Relaxed structures: P-3m1 CaMg2Sb2(0001) on F-43m GaAs(111)B

3 cells of CaMg2Sb2(0001) on 4 of GaAs(111)B, with [01-10] along [10-1]; the film is strained by −0.8% and −0.8% in the plane and +0.6% along its normal. The learned potential PET-MAD placed the film on the substrate, for up to three pairs of terminations. DFT then relaxed up to 6 Å on each side of the interface, with the rest of the substrate held and the rest of the film rigid, and the same atoms of each slab alone.

The interface (28 As, 9 Ca, 28 Ga, 18 Mg and 18 Sb atoms), relaxed in r2SCAN+rVV10:
101
Lattice="7.9899 0 0 -3.9949 6.9194 0 0 0 57.6" pbc="T T F"
Ga 3.992 2.481 7.271
Ga -2.154 5.673 7.271
Ga 2.153 5.671 7.267
As -0.003 0.291 7.354
As -1.746 3.308 7.353
As 1.741 3.31 7.351
As 0 6.915 7.415
Ga 0.002 0.004 9.836
Ga -1.991 3.454 9.836
Ga 1.993 3.455 9.833
Ga 0.003 6.918 9.91
As 1.993 1.155 10.7
As 6.001 1.155 10.701
As 0.002 4.604 10.7
As 3.996 4.611 10.69
Ga 1.998 1.153 13.137
Ga 5.992 1.153 13.137
Ga 0 4.613 13.137
Ga 3.995 4.613 13.137
As 0 2.307 13.952
As 3.995 2.307 13.952
As -1.998 5.766 13.952
As 1.998 5.766 13.952
Ga 0 2.307 16.399
Ga 3.995 2.307 16.399
Ga -1.998 5.766 16.399
Ga 1.998 5.766 16.399
As 0 0 17.214
As 3.995 0 17.214
As -1.997 3.46 17.214
As 1.997 3.46 17.214
Ga 0 0 19.661
Ga 3.995 0 19.661
Ga -1.997 3.46 19.661
Ga 1.997 3.46 19.661
As 1.998 1.153 20.476
As 5.992 1.153 20.476
As 0 4.613 20.476
As 3.995 4.613 20.476
Ga 1.998 1.153 22.922
Ga 5.992 1.153 22.922
Ga 0 4.613 22.922
Ga 3.995 4.613 22.922
As -0.005 2.324 23.741
As 3.982 2.295 23.739
As -1.998 5.766 23.722
As 2.014 5.761 23.737
Ga 4.016 2.227 26.186
Ga -0.087 2.327 26.187
Ga -2.006 5.764 26.159
Ga 2.046 5.838 26.182
As 1.995 3.467 26.963
As 0.016 6.838 27.05
As 0.053 0.064 27.052
As 5.9 3.48 27.056
Ga 1.993 3.475 29.411
Mg 0.462 0.816 29.496
Mg 5.05 3.469 29.502
Mg 0.456 6.119 29.499
Sb 3.205 1.381 30.772
Sb -0.426 3.477 30.772
Sb 3.194 5.558 30.773
Ca 5.986 1.166 32.571
Ca -2.001 5.778 32.569
Ca 1.99 3.468 32.853
Sb 0.643 1.135 34.512
Sb 4.688 3.472 34.51
Sb 0.643 5.806 34.51
Mg 3.324 1.166 35.453
Mg -0.671 3.473 35.453
Mg 3.324 5.779 35.453
Mg 0.659 1.164 37.423
Mg 4.654 3.471 37.423
Mg 0.659 5.777 37.423
Sb 3.323 1.166 38.364
Sb -0.672 3.472 38.364
Sb 3.323 5.779 38.364
Ca 5.987 1.166 40.229
Ca 1.992 3.472 40.229
Ca -2.003 5.779 40.229
Sb 0.661 1.167 42.093
Sb 4.656 3.473 42.093
Sb 0.661 5.78 42.093
Mg 3.324 1.166 43.033
Mg -0.671 3.473 43.033
Mg 3.324 5.779 43.033
Mg 0.659 1.164 45.003
Mg 4.654 3.471 45.003
Mg 0.659 5.777 45.003
Sb 3.323 1.166 45.944
Sb -0.672 3.472 45.944
Sb 3.323 5.779 45.944
Ca 5.988 1.167 47.784
Ca 1.993 3.474 47.784
Ca -2.002 5.78 47.784
Sb 0.657 1.167 49.745
Sb 4.652 3.474 49.745
Sb 0.657 5.78 49.745
Mg 3.319 1.169 50.367
Mg -0.676 3.476 50.367
Mg 3.319 5.782 50.367

The strained slab of P-3m1 CaMg2Sb2(0001) alone (9 Ca, 18 Mg and 18 Sb atoms), relaxed in r2SCAN+rVV10:
45
Lattice="7.9899 0 0 -3.9949 6.9194 0 0 0 33.6" pbc="T T F"
Mg 0.656 1.166 6.661
Mg 4.651 3.473 6.662
Mg 0.657 5.78 6.662
Sb 3.321 1.165 7.288
Sb -0.674 3.471 7.284
Sb 3.321 5.778 7.287
Ca 5.987 1.161 9.248
Ca 1.991 3.466 9.246
Ca -2.004 5.774 9.247
Sb 0.659 1.164 11.091
Sb 4.653 3.47 11.09
Sb 0.659 5.777 11.09
Mg 3.323 1.165 12.024
Mg -0.672 3.472 12.024
Mg 3.323 5.778 12.024
Mg 0.658 1.163 13.995
Mg 4.653 3.47 13.995
Mg 0.658 5.776 13.995
Sb 3.322 1.165 14.935
Sb -0.673 3.471 14.935
Sb 3.322 5.778 14.935
Ca 5.985 1.165 16.801
Ca 1.99 3.471 16.801
Ca -2.005 5.778 16.801
Sb 0.66 1.166 18.664
Sb 4.655 3.472 18.664
Sb 0.66 5.779 18.664
Mg 3.323 1.165 19.604
Mg -0.672 3.472 19.604
Mg 3.323 5.778 19.604
Mg 0.658 1.163 21.575
Mg 4.653 3.47 21.575
Mg 0.658 5.776 21.575
Sb 3.322 1.165 22.515
Sb -0.673 3.471 22.515
Sb 3.322 5.778 22.515
Ca 5.987 1.166 24.355
Ca 1.992 3.473 24.355
Ca -2.003 5.779 24.355
Sb 0.656 1.167 26.316
Sb 4.651 3.473 26.316
Sb 0.656 5.779 26.316
Mg 3.317 1.168 26.939
Mg -0.678 3.475 26.939
Mg 3.317 5.781 26.939

The interface (28 As, 9 Ca, 28 Ga, 18 Mg and 18 Sb atoms), relaxed in r2SCAN+rVV10:
101
Lattice="7.9899 0 0 -3.9949 6.9194 0 0 0 60.48" pbc="T T F"
As -2.003 5.761 7.577
Ga -2.003 3.704 9.135
Ga -3.782 6.794 9.143
Ga -0.223 6.79 9.145
As 5.984 1.148 9.664
Ga 1.994 3.463 10.018
As 1.994 1.129 10.283
As -0.03 4.619 10.283
As 4.017 4.624 10.287
Ga 5.992 1.155 12.381
Ga 1.997 1.166 12.704
Ga 0.011 4.606 12.704
Ga 3.985 4.607 12.708
As 0 2.307 13.439
As 3.995 2.307 13.439
As -1.998 5.766 13.439
As 1.998 5.766 13.439
Ga 0 2.307 15.885
Ga 3.995 2.307 15.885
Ga -1.998 5.766 15.885
Ga 1.998 5.766 15.885
As 0 0 16.701
As 3.995 0 16.701
As -1.997 3.46 16.701
As 1.997 3.46 16.701
Ga 0 0 19.147
Ga 3.995 0 19.147
Ga -1.997 3.46 19.147
Ga 1.997 3.46 19.147
As 1.998 1.153 19.963
As 5.992 1.153 19.963
As 0 4.613 19.963
As 3.995 4.613 19.963
Ga 1.998 1.153 22.409
Ga 5.992 1.153 22.409
Ga 0 4.613 22.409
Ga 3.995 4.613 22.409
As 0 2.307 23.225
As 3.995 2.307 23.225
As -1.998 5.766 23.225
As 1.998 5.766 23.225
Ga 0.015 2.299 25.679
Ga 3.99 2.309 25.676
Ga -2.019 5.757 25.68
Ga 1.994 5.794 25.68
As -0.002 0.004 26.474
As -1.981 3.446 26.507
As 1.994 3.49 26.505
As -0.027 6.912 26.508
Ga 7.986 0.001 28.901
Ga 3.971 0.454 28.902
Ga 2.405 3.238 28.892
Ga 5.599 3.227 28.9
As 6.047 1.091 29.948
As 4.004 4.698 29.949
As 1.902 1.144 29.952
Mg 5.356 0.118 32.422
Mg 1.404 2.225 32.423
Mg 5.2 4.599 32.421
Sb -0.009 4.622 32.97
Sb 7.984 0.008 33.446
Sb 3.987 2.315 33.493
Ca -1.286 2.398 35.107
Ca 2.568 4.629 35.117
Ca -1.296 6.851 35.118
Sb 5.328 0.022 37.009
Sb 1.331 2.312 37.008
Sb 5.313 4.627 37.01
Mg -0.002 0.017 37.925
Mg 3.993 2.324 37.925
Mg -0.002 4.63 37.925
Mg 5.323 0.015 39.896
Mg 1.328 2.321 39.896
Mg -2.667 4.628 39.896
Sb -0.003 0.017 40.836
Sb 3.992 2.323 40.836
Sb -0.003 4.63 40.836
Ca 2.66 0.017 42.702
Ca -1.335 2.323 42.702
Ca 2.66 4.63 42.702
Sb 5.325 0.017 44.565
Sb 1.33 2.324 44.565
Sb -2.665 4.63 44.565
Mg -0.002 0.017 45.505
Mg 3.993 2.324 45.505
Mg -0.002 4.63 45.505
Mg 5.323 0.015 47.476
Mg 1.328 2.321 47.476
Mg -2.667 4.628 47.476
Sb -0.003 0.017 48.416
Sb 3.992 2.323 48.416
Sb -0.003 4.63 48.416
Ca 2.662 0.018 50.256
Ca -1.333 2.324 50.256
Ca 2.662 4.631 50.256
Sb 5.321 0.018 52.217
Sb 1.326 2.325 52.217
Sb -2.669 4.631 52.217
Mg -0.007 0.02 52.84
Mg 3.988 2.326 52.84
Mg -0.008 4.633 52.84
